Relaxed point defects in LiBSi11O24 (P1)

Each is one defect in a periodic cell, named by the atoms that it adds and removes. Nearby atoms may have rearranged, and its site needn't be the most stable one. Unless it was free, the lattice is the bulk crystal's, which may come from another functional.

One Li vacancy (B2LiO48Si22, net moment 1 μB), relaxed in r2SCAN:
73
Lattice="12.4748 0.0004 -0.0018 17.7863 11.3045 -0.0046 30.2164 3.4605 10.7942" pbc="T T T"
B 20.491 9.437 0.435
Si 12.011 3.421 0.464
O 16.942 8.179 0.577
O 9.241 1.059 0.684
O 11.93 4.922 0.987
O 21.569 8.844 1.143
O 28.249 10.148 1.189
O 19.583 10.244 1.32
O 12.208 2.359 1.651
B 28.914 8.9 1.748
O 23.362 7.07 1.92
Si 27.428 11.365 1.892
Si 24.419 5.914 2.248
Si 22.668 8.495 2.218
O 23.836 9.628 2.287
O 25.922 6.477 2.43
O 27.994 8.11 2.495
O 30.042 9.266 2.595
O 26.064 10.94 2.594
Si 31.314 10.223 2.775
Si 11.99 1.555 3.025
O 28.329 12.142 2.986
O 30.925 11.741 3.146
Si 26.791 7.511 3.334
Si 25.013 9.985 3.333
O 23.977 5.085 3.573
O 22.043 8.373 3.716
O 25.763 8.656 3.856
O 32.25 9.699 3.962
O 24.56 2.568 4.262
O 36.901 10.77 4.612
O 27.303 6.723 4.663
Si 33.565 9.186 4.719
Si 24.452 4.096 4.76
O 25.91 4.548 5.293
O 34.375 10.446 5.344
Si 35.884 10.741 5.848
O 23.374 4.128 5.948
Si 26.767 5.795 5.858
O 33.121 8.209 5.91
O 35.907 12.173 6.572
O 28.023 5.2 6.679
O 34.239 6.001 6.795
O 38.325 6.646 6.888
O 36.356 9.63 6.926
Si 33.539 7.392 7.221
O 29.47 3.085 7.255
Si 35.21 4.795 7.259
Si 48.355 13.293 7.696
Si 28.957 4.517 7.769
O 32.026 2.62 7.892
O 32.197 7.085 8.03
O 34.419 3.662 8.08
O 30.188 5.472 8.109
O 36.372 5.413 8.196
O 34.503 8.264 8.181
Si 37.574 6.477 8.312
Si 35.926 8.999 8.351
O 37.039 7.92 8.792
Si 33.071 3.344 8.914
Si 31.467 5.997 8.942
O 47.803 12.725 9.143
O 28.138 4.208 9.178
O 32.416 4.765 9.351
O 38.576 5.904 9.426
O 48.273 10.141 9.479
Li 46.307 13.663 10.1
Si 39.86 5.318 10.156
Si 48.279 11.558 10.237
O 51.172 13.733 10.165
O 43.479 6.75 10.273
O 40.867 6.529 10.455
O 49.766 11.85 10.77
